Relaxed structures from a DFT study of the reaction N-H* + Sn(NMe2)4 → N-Sn(NMe2)3* + HNMe2 (first ligand exchange) on AlN(10-10), with one NH2 on each top Al and one H on each top N

They can include metastable forms and reference structures, such as a clean host or a free molecule. Learned potentials proposed many of the starting structures, and made any amorphous part.

A slab (Al48C8H60N64Sn), relaxed in r2SCAN+rVV10 with the first 72 atoms held:
181
Lattice="10.556 0 0 -4.6852 8.7729 0 0 0 32.5" pbc="T T F"
H 1.182 0.505 6
H 3.919 1.971 6
H 6.657 3.428 6
H -1.161 4.895 6
H 1.577 6.352 6
H 4.315 7.818 6
H 2.739 0.37 6.476
H 5.476 1.83 6.475
H 8.215 3.294 6.476
H 0.396 4.754 6.476
H 3.135 6.218 6.476
H 5.872 7.679 6.476
N 1.778 0.233 6.77
N 4.515 1.695 6.77
N 7.253 3.156 6.771
N -0.566 4.62 6.77
N 2.173 6.081 6.771
N 4.91 7.544 6.77
H 8.093 1.277 7.665
H 0.274 2.738 7.665
H 3.012 4.201 7.665
H 5.75 5.662 7.665
H -2.068 7.125 7.665
H 0.67 8.586 7.665
Al 1.391 0.721 8.49
Al 4.128 2.183 8.49
Al 6.866 3.645 8.49
Al -0.952 5.107 8.49
Al 1.786 6.569 8.49
Al 4.524 8.031 8.49
N 8.298 0.921 8.607
N 0.48 2.384 8.607
N 3.218 3.846 8.607
N 5.956 5.308 8.607
N -1.863 6.77 8.607
N 0.875 8.232 8.607
N 3.023 0.95 9.423
N 5.761 2.412 9.423
N -2.057 3.875 9.423
N 0.681 5.337 9.423
N 3.418 6.799 9.423
N -4.4 8.261 9.423
Al 6.633 0.752 9.457
Al 9.371 2.214 9.457
Al 1.553 3.676 9.457
Al 4.29 5.138 9.457
Al 7.028 6.6 9.457
Al -0.79 8.062 9.457
Al 0.003 0.001 11.213
N 6.924 0.212 11.232
Al 2.741 1.463 11.213
N -0.894 1.674 11.232
Al 5.479 2.925 11.213
N 1.843 3.136 11.232
Al -2.339 4.387 11.213
N 4.581 4.598 11.232
Al 0.398 5.849 11.213
N -3.237 6.06 11.232
Al 3.136 7.311 11.213
N -0.499 7.522 11.232
Al 5.278 0.001 12.131
N 1.648 0.213 12.116
Al 8.016 1.463 12.131
N 4.386 1.676 12.116
Al 0.198 2.925 12.131
N 7.124 3.138 12.116
Al 2.936 4.387 12.131
N -0.694 4.6 12.116
Al 5.673 5.849 12.131
N 2.043 6.062 12.116
Al -2.145 7.311 12.131
N 4.781 7.524 12.116
Al 1.369 0.732 13.905
N 8.296 0.945 13.92
Al 4.108 2.194 13.905
N 0.476 2.406 13.92
Al 6.845 3.656 13.906
N 3.215 3.869 13.92
Al -0.975 5.118 13.905
N 5.953 5.33 13.92
Al 1.764 6.58 13.905
N -1.867 6.792 13.919
Al 4.503 8.043 13.904
N 0.872 8.255 13.92
Al 6.651 0.733 14.822
N 3.016 0.944 14.804
Al -1.169 2.194 14.824
N 5.753 2.405 14.806
Al 1.569 3.656 14.821
N -2.066 3.867 14.807
Al 4.308 5.118 14.822
N 0.671 5.328 14.803
Al -3.511 6.58 14.823
N 3.411 6.79 14.801
Al -0.774 8.043 14.82
N -4.408 8.254 14.803
Al 10.539 0.021 16.577
N 6.935 0.22 16.611
Al 2.725 1.483 16.579
N -0.887 1.684 16.615
Al 5.462 2.943 16.582
N 1.853 3.144 16.611
Al 8.2 4.406 16.584
N 4.589 4.604 16.613
Al 0.377 5.869 16.576
N -3.229 6.065 16.613
Al 3.122 7.333 16.574
N -0.496 7.528 16.608
N 1.648 0.194 17.422
N 4.391 1.647 17.432
N 7.126 3.113 17.433
N -0.69 4.577 17.435
N 2.044 6.042 17.419
N 4.786 7.496 17.423
Al 0.221 2.913 17.544
Al 2.953 4.382 17.536
Al 5.694 5.837 17.547
Al -2.129 7.304 17.542
Al 0.616 8.753 17.538
Al 8.037 1.451 17.553
H 1.446 0.544 18.367
H 4.188 2.004 18.374
H 6.922 3.46 18.378
H -0.895 4.941 18.375
H 1.832 6.405 18.357
H 4.575 7.883 18.354
N 8.48 0.958 19.249
N 0.624 2.42 19.263
N 3.343 3.912 19.261
N 6.082 5.341 19.268
N -1.767 6.832 19.269
N 0.995 8.233 19.251
H 9.438 1.12 19.539
H 1.586 2.573 19.548
H 4.301 4.091 19.547
H 1.958 8.382 19.536
H 7.05 5.464 19.55
H -0.824 7.024 19.591
H 0.033 2.694 20.036
H 2.741 4.155 20.036
H 5.505 5.634 20.045
H -2.393 7.094 20.019
H 0.426 8.594 20.018
H 7.894 0.943 20.072
H 0.842 5.81 20.549
H 2.936 6.555 20.724
H 4.66 2.332 20.844
H 4.43 7.479 20.867
H -0.478 4.745 21.015
H 2.615 0.953 21.237
C 0.433 5.238 21.385
C 3.579 7.078 21.435
H 6.195 1.789 21.537
C 5.12 1.864 21.723
H 1.152 4.445 21.659
N 4.552 0.548 21.939
C 3.118 0.565 22.134
N 2.873 8.181 22.062
H 3.975 6.337 22.151
H 9.258 0.602 22.338
H -1.936 8.323 22.31
N 0.109 6.101 22.497
H 4.965 2.55 22.575
Sn 0.99 7.886 22.825
C 8.441 0.169 22.932
H 2.804 1.195 22.984
H -1.419 4.908 23.298
H 7.903 0.996 23.405
C -0.473 5.375 23.608
H 4.218 8.34 23.731
H 0.182 4.568 23.977
H -0.682 6.049 24.44
H 4.723 1.297 24.678
N 0.882 8.16 24.842
H 1.89 6.368 25.266
C 5.361 0.726 25.354
H 6.299 1.29 25.497
C 1.743 7.364 25.692
H 2.737 7.815 25.85
H 4.859 0.686 26.331
H 1.287 7.233 26.683

A slab (Al48C8H60N64Sn), relaxed in r2SCAN+rVV10 with the first 72 atoms held:
181
Lattice="10.556 0 0 -4.6852 8.7729 0 0 0 32.5" pbc="T T F"
H 1.182 0.505 6
H 3.919 1.971 6
H 6.657 3.428 6
H -1.161 4.895 6
H 1.577 6.352 6
H 4.315 7.818 6
H 2.739 0.37 6.476
H 5.476 1.83 6.475
H 8.215 3.294 6.476
H 0.396 4.754 6.476
H 3.135 6.218 6.476
H 5.872 7.679 6.476
N 1.778 0.233 6.77
N 4.515 1.695 6.77
N 7.253 3.156 6.771
N -0.566 4.62 6.77
N 2.173 6.081 6.771
N 4.91 7.544 6.77
H 8.093 1.277 7.665
H 0.274 2.738 7.665
H 3.012 4.201 7.665
H 5.75 5.662 7.665
H -2.068 7.125 7.665
H 0.67 8.586 7.665
Al 1.391 0.721 8.49
Al 4.128 2.183 8.49
Al 6.866 3.645 8.49
Al -0.952 5.107 8.49
Al 1.786 6.569 8.49
Al 4.524 8.031 8.49
N 8.298 0.921 8.607
N 0.48 2.384 8.607
N 3.218 3.846 8.607
N 5.956 5.308 8.607
N -1.863 6.77 8.607
N 0.875 8.232 8.607
N 3.023 0.95 9.423
N 5.761 2.412 9.423
N -2.057 3.875 9.423
N 0.681 5.337 9.423
N 3.418 6.799 9.423
N -4.4 8.261 9.423
Al 6.633 0.752 9.457
Al 9.371 2.214 9.457
Al 1.553 3.676 9.457
Al 4.29 5.138 9.457
Al 7.028 6.6 9.457
Al -0.79 8.062 9.457
Al 0.003 0.001 11.213
N 6.924 0.212 11.232
Al 2.741 1.463 11.213
N -0.894 1.674 11.232
Al 5.479 2.925 11.213
N 1.843 3.136 11.232
Al -2.339 4.387 11.213
N 4.581 4.598 11.232
Al 0.398 5.849 11.213
N -3.237 6.06 11.232
Al 3.136 7.311 11.213
N -0.499 7.522 11.232
Al 5.278 0.001 12.131
N 1.648 0.213 12.116
Al 8.016 1.463 12.131
N 4.386 1.676 12.116
Al 0.198 2.925 12.131
N 7.124 3.138 12.116
Al 2.936 4.387 12.131
N -0.694 4.6 12.116
Al 5.673 5.849 12.131
N 2.043 6.062 12.116
Al -2.145 7.311 12.131
N 4.781 7.524 12.116
Al 1.369 0.732 13.905
N 8.296 0.945 13.92
Al 4.108 2.194 13.905
N 0.476 2.407 13.92
Al 6.845 3.656 13.906
N 3.215 3.869 13.92
Al -0.975 5.118 13.905
N 5.953 5.33 13.919
Al 1.764 6.58 13.905
N -1.867 6.793 13.919
Al 4.502 8.043 13.904
N 0.872 8.255 13.92
Al 6.651 0.733 14.822
N 3.016 0.944 14.804
Al -1.169 2.195 14.824
N 5.753 2.405 14.806
Al 1.569 3.656 14.821
N -2.066 3.868 14.807
Al 4.308 5.118 14.821
N 0.671 5.328 14.804
Al -3.511 6.58 14.822
N 3.41 6.79 14.801
Al -0.774 8.043 14.82
N -4.408 8.254 14.802
Al 10.539 0.022 16.576
N 6.934 0.22 16.611
Al 2.726 1.484 16.579
N -0.888 1.685 16.615
Al 5.463 2.943 16.583
N 1.853 3.145 16.611
Al 8.199 4.406 16.584
N 4.59 4.604 16.612
Al 0.377 5.87 16.577
N -3.229 6.066 16.611
Al 3.121 7.333 16.574
N -0.496 7.528 16.608
N 1.648 0.195 17.421
N 4.391 1.647 17.433
N 7.126 3.114 17.434
N -0.69 4.578 17.436
N 2.045 6.042 17.419
N 4.785 7.497 17.422
Al 0.221 2.914 17.545
Al 2.954 4.382 17.537
Al 5.694 5.839 17.544
Al -2.13 7.305 17.54
Al 0.616 8.753 17.54
Al 8.036 1.451 17.554
H 1.445 0.544 18.366
H 4.189 2.005 18.375
H 6.92 3.462 18.38
H -0.896 4.94 18.377
H 1.834 6.405 18.358
H 4.573 7.884 18.353
N 8.478 0.956 19.249
N 0.624 2.417 19.263
N 3.346 3.91 19.26
N 6.079 5.349 19.266
N -1.769 6.835 19.268
N 0.995 8.23 19.252
H 9.435 1.121 19.541
H 1.587 2.57 19.547
H 4.305 4.085 19.547
H 1.957 8.377 19.542
H 7.046 5.469 19.553
H -0.825 7.023 19.589
H 0.034 2.694 20.036
H 2.745 4.155 20.035
H 5.498 5.639 20.042
H -2.394 7.104 20.017
H 0.421 8.574 20.021
H 7.888 0.951 20.071
H 0.806 5.81 20.554
H 2.937 6.532 20.749
H 4.616 2.262 20.832
H 4.415 7.486 20.859
H -0.493 4.722 21.032
H 2.584 0.887 21.263
C 0.422 5.217 21.388
C 3.579 7.077 21.444
H 6.153 1.745 21.538
H 1.155 4.425 21.627
C 5.078 1.813 21.721
N 4.526 0.493 21.956
N 2.859 8.174 22.066
C 3.093 0.493 22.155
H 3.998 6.355 22.166
H 9.227 0.622 22.332
H -1.949 8.246 22.319
N 0.123 6.053 22.528
H 4.914 2.511 22.56
Sn 0.985 7.851 22.842
C 8.419 0.179 22.93
H 2.773 1.11 23.013
H 7.871 0.998 23.403
H -1.334 4.803 23.372
C -0.39 5.294 23.65
H 4.207 8.358 23.729
H 0.303 4.502 23.977
H -0.587 5.949 24.5
H 4.755 1.27 24.695
N 0.894 8.124 24.859
H 1.89 6.325 25.278
C 5.38 0.689 25.376
H 6.322 1.242 25.531
C 1.752 7.322 25.705
H 2.75 7.764 25.86
H 4.867 0.65 26.347
H 1.298 7.192 26.698

A slab (Al48C8H60N64Sn), relaxed in r2SCAN+rVV10 with the first 72 atoms held:
181
Lattice="10.556 0 0 -4.6852 8.7729 0 0 0 32.5" pbc="T T F"
H 1.182 0.505 6
H 3.919 1.971 6
H 6.657 3.428 6
H -1.161 4.895 6
H 1.577 6.352 6
H 4.315 7.818 6
H 2.739 0.37 6.476
H 5.476 1.83 6.475
H 8.215 3.294 6.476
H 0.396 4.754 6.476
H 3.135 6.218 6.476
H 5.872 7.679 6.476
N 1.778 0.233 6.77
N 4.515 1.695 6.77
N 7.253 3.156 6.771
N -0.566 4.62 6.77
N 2.173 6.081 6.771
N 4.91 7.544 6.77
H 8.093 1.277 7.665
H 0.274 2.738 7.665
H 3.012 4.201 7.665
H 5.75 5.662 7.665
H -2.068 7.125 7.665
H 0.67 8.586 7.665
Al 1.391 0.721 8.49
Al 4.128 2.183 8.49
Al 6.866 3.645 8.49
Al -0.952 5.107 8.49
Al 1.786 6.569 8.49
Al 4.524 8.031 8.49
N 8.298 0.921 8.607
N 0.48 2.384 8.607
N 3.218 3.846 8.607
N 5.956 5.308 8.607
N -1.863 6.77 8.607
N 0.875 8.232 8.607
N 3.023 0.95 9.423
N 5.761 2.412 9.423
N -2.057 3.875 9.423
N 0.681 5.337 9.423
N 3.418 6.799 9.423
N -4.4 8.261 9.423
Al 6.633 0.752 9.457
Al 9.371 2.214 9.457
Al 1.553 3.676 9.457
Al 4.29 5.138 9.457
Al 7.028 6.6 9.457
Al -0.79 8.062 9.457
Al 0.003 0.001 11.213
N 6.924 0.212 11.232
Al 2.741 1.463 11.213
N -0.894 1.674 11.232
Al 5.479 2.925 11.213
N 1.843 3.136 11.232
Al -2.339 4.387 11.213
N 4.581 4.598 11.232
Al 0.398 5.849 11.213
N -3.237 6.06 11.232
Al 3.136 7.311 11.213
N -0.499 7.522 11.232
Al 5.278 0.001 12.131
N 1.648 0.213 12.116
Al 8.016 1.463 12.131
N 4.386 1.676 12.116
Al 0.198 2.925 12.131
N 7.124 3.138 12.116
Al 2.936 4.387 12.131
N -0.694 4.6 12.116
Al 5.673 5.849 12.131
N 2.043 6.062 12.116
Al -2.145 7.311 12.131
N 4.781 7.524 12.116
Al 1.37 0.732 13.905
N 8.295 0.945 13.92
Al 4.107 2.194 13.906
N 0.477 2.406 13.919
Al 6.845 3.656 13.906
N 3.215 3.868 13.92
Al -0.974 5.118 13.905
N 5.953 5.331 13.92
Al 1.764 6.58 13.905
N -1.866 6.793 13.919
Al 4.502 8.043 13.905
N 0.872 8.255 13.92
Al 6.649 0.733 14.824
N 3.016 0.943 14.805
Al -1.168 2.194 14.822
N 5.753 2.406 14.806
Al 1.569 3.655 14.822
N -2.065 3.867 14.804
Al 4.308 5.118 14.822
N 0.671 5.328 14.803
Al -3.511 6.581 14.82
N 3.411 6.791 14.801
Al -0.773 8.043 14.822
N -4.407 8.254 14.802
Al 10.541 0.023 16.576
N 6.929 0.221 16.613
Al 2.726 1.482 16.581
N -0.885 1.684 16.612
Al 5.463 2.943 16.582
N 1.851 3.141 16.613
Al 8.2 4.407 16.578
N 4.591 4.604 16.613
Al 0.382 5.87 16.578
N -3.229 6.067 16.61
Al 3.116 7.334 16.574
N -0.494 7.528 16.611
N 1.65 0.19 17.428
N 4.39 1.651 17.434
N 7.129 3.115 17.429
N -0.691 4.578 17.431
N 2.049 6.037 17.418
N 4.782 7.503 17.419
Al 8.039 1.448 17.55
Al 0.219 2.914 17.546
Al 2.954 4.378 17.539
Al 5.692 5.845 17.539
Al -2.126 7.3 17.541
Al 0.611 8.757 17.549
H 1.444 0.547 18.37
H 4.183 2.009 18.375
H 6.931 3.471 18.372
H -0.895 4.928 18.375
H 1.836 6.417 18.352
H 4.573 7.871 18.357
N 1.031 8.222 19.241
N 8.442 0.949 19.256
N 0.607 2.428 19.269
N 3.333 3.886 19.262
N 6.076 5.384 19.267
N -1.763 6.817 19.273
H 9.407 1.086 19.541
H 1.986 8.428 19.521
H 1.566 2.568 19.569
H 4.282 4.081 19.564
H 7.042 5.517 19.553
H -0.808 6.944 19.589
H 0.001 2.676 20.04
H 2.716 4.16 20.016
H 5.488 5.681 20.034
H -2.366 7.146 20.015
H 7.851 1.131 20.064
H 0.446 8.331 20.063
H 6.126 3.04 20.39
H 3.788 7.141 20.72
H 4.972 1.765 20.795
H 2.198 6.446 21.036
C 5.722 2.438 21.214
H 8.297 3.078 21.415
C 3.184 6.61 21.477
H 3.649 5.629 21.65
N 6.79 1.693 21.847
H 5.214 3.147 21.893
H -1.19 6.301 21.976
H -2.122 8.608 22.058
C 7.878 2.549 22.283
N -0.109 8.069 22.316
H 0.513 6.053 22.38
H 3.621 1.169 22.517
C -0.365 6.662 22.602
H 5.065 8.142 22.587
C 3.424 0.108 22.683
H 8.679 1.959 22.735
N 3.091 7.331 22.733
Sn 6.391 0.023 22.94
H 7.571 3.315 23.012
C 4.41 7.593 23.286
H 4.911 6.645 23.519
H -0.644 6.481 23.653
H -1.567 8.749 23.734
H 4.334 8.172 24.209
H 5.948 2.51 24.535
N 6.588 0.545 24.901
C 5.949 1.769 25.338
H 2.314 7.36 25.531
H 4.905 1.622 25.664
C 1.864 8.279 25.911
H 6.494 2.203 26.187
H 0.842 8.043 26.251
H 2.434 8.59 26.798

A slab (Al48C8H60N64Sn), relaxed in r2SCAN+rVV10 with the first 72 atoms held:
181
Lattice="10.556 0 0 -4.6852 8.7729 0 0 0 32.5" pbc="T T F"
H 1.182 0.505 6
H 3.92 1.971 6
H 6.657 3.428 6
H -1.161 4.895 6
H 1.577 6.352 6
H 4.315 7.818 6
H 2.739 0.37 6.476
H 5.476 1.83 6.475
H 8.215 3.294 6.476
H 0.396 4.754 6.476
H 3.135 6.218 6.476
H 5.872 7.679 6.476
N 1.778 0.233 6.77
N 4.515 1.695 6.77
N 7.253 3.156 6.77
N -0.566 4.62 6.77
N 2.173 6.081 6.771
N 4.91 7.544 6.77
H 8.093 1.277 7.665
H 0.274 2.738 7.665
H 3.012 4.201 7.665
H 5.75 5.662 7.665
H -2.068 7.125 7.665
H 0.67 8.586 7.665
Al 1.391 0.721 8.49
Al 4.128 2.183 8.49
Al 6.866 3.645 8.49
Al -0.952 5.107 8.49
Al 1.786 6.569 8.49
Al 4.524 8.031 8.49
N 8.298 0.921 8.608
N 0.48 2.384 8.607
N 3.218 3.846 8.607
N 5.956 5.308 8.607
N -1.863 6.77 8.607
N 0.875 8.232 8.607
N 3.023 0.95 9.423
N 5.761 2.412 9.423
N -2.057 3.875 9.423
N 0.681 5.337 9.423
N 3.418 6.799 9.423
N -4.4 8.261 9.423
Al 6.633 0.752 9.457
Al 9.371 2.214 9.457
Al 1.553 3.676 9.457
Al 4.29 5.138 9.457
Al 7.028 6.6 9.457
Al -0.79 8.062 9.457
Al 0.003 0.001 11.213
N 6.924 0.212 11.232
Al 2.741 1.463 11.213
N -0.894 1.674 11.232
Al 5.479 2.925 11.213
N 1.844 3.136 11.232
Al -2.339 4.387 11.213
N 4.581 4.598 11.232
Al 0.398 5.849 11.213
N -3.237 6.06 11.232
Al 3.136 7.311 11.213
N -0.499 7.522 11.232
Al 5.278 0.001 12.131
N 1.648 0.214 12.116
Al 8.016 1.463 12.131
N 4.386 1.676 12.116
Al 0.198 2.925 12.131
N 7.124 3.138 12.116
Al 2.936 4.387 12.131
N -0.694 4.6 12.116
Al 5.673 5.849 12.131
N 2.043 6.062 12.116
Al -2.145 7.311 12.131
N 4.781 7.524 12.116
Al 1.37 0.732 13.906
N 8.295 0.945 13.921
Al 4.108 2.194 13.906
N 0.477 2.406 13.92
Al 6.845 3.656 13.906
N 3.215 3.869 13.92
Al -0.974 5.118 13.905
N 5.952 5.33 13.92
Al 1.764 6.58 13.905
N -1.866 6.793 13.919
Al 4.502 8.043 13.905
N 0.872 8.255 13.92
Al 6.65 0.733 14.824
N 3.016 0.943 14.806
Al -1.168 2.194 14.823
N 5.753 2.406 14.807
Al 1.569 3.656 14.822
N -2.065 3.867 14.805
Al 4.308 5.118 14.823
N 0.671 5.328 14.803
Al -3.511 6.581 14.821
N 3.411 6.791 14.801
Al -0.773 8.043 14.822
N -4.407 8.254 14.803
Al 10.541 0.023 16.577
N 6.93 0.222 16.614
Al 2.726 1.482 16.581
N -0.886 1.684 16.613
Al 5.462 2.943 16.583
N 1.852 3.142 16.613
Al 8.2 4.407 16.579
N 4.591 4.604 16.614
Al 0.382 5.869 16.577
N -3.229 6.067 16.61
Al 3.117 7.334 16.575
N -0.494 7.528 16.611
N 1.65 0.19 17.428
N 4.39 1.65 17.435
N 7.129 3.116 17.43
N -0.691 4.578 17.431
N 2.048 6.037 17.418
N 4.782 7.503 17.421
Al 0.219 2.914 17.545
Al 2.954 4.379 17.54
Al 5.692 5.845 17.54
Al -2.126 7.3 17.54
Al 0.611 8.756 17.549
Al 8.039 1.45 17.551
H 1.444 0.547 18.37
H 4.183 2.009 18.377
H 6.93 3.471 18.373
H -0.895 4.928 18.375
H 1.834 6.419 18.351
H 4.572 7.871 18.359
N 1.034 8.216 19.239
N 8.441 0.955 19.259
N 0.609 2.429 19.268
N 3.332 3.89 19.264
N 6.075 5.38 19.268
N -1.764 6.816 19.271
H 9.404 1.092 19.546
H 1.987 8.426 19.521
H 1.568 2.571 19.568
H 4.283 4.08 19.564
H 7.04 5.517 19.554
H -0.809 6.94 19.587
H 0.003 2.681 20.038
H 2.718 4.17 20.018
H 5.487 5.679 20.034
H -2.366 7.148 20.015
H 7.847 1.129 20.067
H 0.448 8.318 20.061
H 6.112 3.024 20.41
H 4.959 1.743 20.795
H 3.828 7.203 20.794
H 2.237 6.481 21.038
C 5.701 2.416 21.227
H 8.277 3.057 21.458
C 3.207 6.642 21.514
H 3.677 5.661 21.67
N 6.764 1.669 21.867
H 5.182 3.119 21.904
H -1.174 6.248 21.939
H -2.144 8.541 22.024
C 7.845 2.526 22.319
N -0.126 8.031 22.305
H 0.528 6.026 22.363
H 3.574 1.116 22.5
C -0.363 6.618 22.578
C 3.39 0.052 22.661
H 8.64 1.936 22.783
N 3.063 7.321 22.79
H 5.042 8.134 22.753
Sn 6.351 0.006 22.966
H 7.527 3.291 23.046
C 4.357 7.567 23.406
H -0.652 6.424 23.624
H 4.847 6.61 23.633
H -1.612 8.685 23.707
H 4.241 8.118 24.341
H 5.872 2.503 24.549
N 6.481 0.531 24.932
C 5.822 1.754 25.344
H 4.761 1.61 25.606
H 2.169 7.342 25.577
C 1.696 8.26 25.933
H 6.319 2.176 26.227
H 0.655 8.021 26.208
H 2.21 8.567 26.854

A slab (Al48C6H53N63Sn), relaxed in r2SCAN+rVV10 with the first 72 atoms held:
171
Lattice="10.556 0 0 -4.6852 8.7729 0 0 0 32.5" pbc="T T F"
H 1.182 0.505 6
H 3.919 1.971 6
H 6.657 3.428 6
H -1.161 4.895 6
H 1.577 6.352 6
H 4.315 7.818 6
H 2.739 0.37 6.476
H 5.476 1.83 6.475
H 8.215 3.294 6.476
H 0.396 4.754 6.476
H 3.135 6.218 6.476
H 5.872 7.679 6.476
N 1.778 0.233 6.77
N 4.515 1.695 6.77
N 7.253 3.156 6.771
N -0.566 4.62 6.77
N 2.173 6.081 6.771
N 4.91 7.544 6.77
H 8.093 1.277 7.665
H 0.274 2.738 7.665
H 3.012 4.201 7.665
H 5.75 5.662 7.665
H -2.068 7.125 7.665
H 0.67 8.586 7.665
Al 1.391 0.721 8.49
Al 4.128 2.183 8.49
Al 6.866 3.645 8.49
Al -0.952 5.107 8.49
Al 1.786 6.569 8.49
Al 4.524 8.031 8.49
N 8.298 0.921 8.607
N 0.48 2.384 8.607
N 3.218 3.846 8.607
N 5.956 5.308 8.607
N -1.863 6.77 8.607
N 0.875 8.232 8.607
N 3.023 0.95 9.423
N 5.761 2.412 9.423
N -2.057 3.875 9.423
N 0.681 5.337 9.423
N 3.418 6.799 9.423
N -4.4 8.261 9.423
Al 6.633 0.752 9.457
Al 9.371 2.214 9.457
Al 1.553 3.676 9.457
Al 4.29 5.138 9.457
Al 7.028 6.6 9.457
Al -0.79 8.062 9.457
Al 0.003 0.001 11.213
N 6.924 0.212 11.232
Al 2.741 1.463 11.213
N -0.894 1.674 11.232
Al 5.479 2.925 11.213
N 1.843 3.136 11.232
Al -2.339 4.387 11.213
N 4.581 4.598 11.232
Al 0.398 5.849 11.213
N -3.237 6.06 11.232
Al 3.136 7.311 11.213
N -0.499 7.522 11.232
Al 5.278 0.001 12.131
N 1.648 0.213 12.116
Al 8.016 1.463 12.131
N 4.386 1.676 12.116
Al 0.198 2.925 12.131
N 7.124 3.138 12.116
Al 2.936 4.387 12.131
N -0.694 4.6 12.116
Al 5.673 5.849 12.131
N 2.043 6.062 12.116
Al -2.145 7.311 12.131
N 4.781 7.524 12.116
Al 1.369 0.732 13.905
N 8.296 0.943 13.918
Al 4.107 2.193 13.905
N 0.475 2.408 13.919
Al 6.847 3.657 13.904
N 3.212 3.867 13.919
Al -0.972 5.119 13.909
N 5.954 5.332 13.918
Al 1.763 6.581 13.905
N -1.864 6.793 13.921
Al 4.503 8.042 13.906
N 0.869 8.254 13.92
Al 6.651 0.731 14.815
N 3.016 0.941 14.805
Al -1.17 2.194 14.825
N 5.756 2.404 14.799
Al 1.566 3.657 14.82
N -2.065 3.868 14.805
Al 4.308 5.119 14.815
N 0.673 5.335 14.817
Al -3.511 6.58 14.824
N 3.407 6.79 14.802
Al -0.774 8.04 14.826
N -4.406 8.255 14.802
Al 10.539 0.022 16.579
N 6.924 0.21 16.602
Al 2.717 1.486 16.576
N -0.892 1.683 16.613
Al 5.472 2.951 16.572
N 1.842 3.143 16.607
Al 8.199 4.401 16.583
N 4.593 4.603 16.598
Al 0.383 5.87 16.597
N -3.225 6.064 16.61
Al 3.126 7.329 16.578
N -0.489 7.531 16.629
N 1.651 0.192 17.428
N 4.386 1.67 17.415
N 7.135 3.099 17.431
N -0.694 4.581 17.434
N 2.054 6.041 17.447
N 4.791 7.489 17.41
Al 5.295 0.021 17.516
Al 0.212 2.915 17.55
Al 2.964 4.361 17.524
Al 5.694 5.835 17.538
Al 8.03 1.425 17.558
Al -2.132 7.3 17.552
H 4.572 7.893 18.335
H 1.438 0.552 18.368
H 4.175 2.033 18.355
H 6.915 3.453 18.372
H -0.905 4.914 18.382
H 1.98 6.295 18.437
N 8.428 0.831 19.223
N 3.322 3.859 19.241
N 6.08 5.305 19.237
N 0.578 2.445 19.268
N -1.82 6.805 19.289
N 0.881 8.563 19.342
H 9.362 1.116 19.511
H 7.04 5.411 19.548
H 1.533 2.538 19.594
H 4.272 4.013 19.562
H -0.902 6.945 19.685
H 1.079 7.611 19.651
H 4.736 0.083 19.852
H 2.704 4.149 19.988
H 5.482 5.51 20.024
H -2.488 7.036 20.013
H -0.037 2.605 20.055
H 5.848 8.722 20.738
Sn 7.444 0.319 20.918
H 4.362 2.009 21.001
H 6.402 3.572 21.235
H 4.416 6.604 21.19
N 2.36 7.032 21.211
H 0.295 7.194 21.653
C 10.419 0.109 21.814
H 3.386 5.274 21.758
C 3.526 6.363 21.773
C 4.784 1.534 21.908
H 4.412 0.508 21.964
N 6.225 1.574 21.985
C 1.202 6.729 22.047
N 9.105 0.607 22.143
H 0.649 0.819 22.118
C 6.713 2.94 22.083
H 7.805 2.947 22.129
H 1.029 5.645 22.069
H 5.967 7.924 22.319
H 4.355 2.068 22.766
H 3.735 6.649 22.815
H 6.337 3.41 23.002
H 1.313 7.063 23.092
C 8.936 0.701 23.576
H 7.925 1.031 23.821
H 9.644 1.425 24.01
H 4.431 8.514 24.093
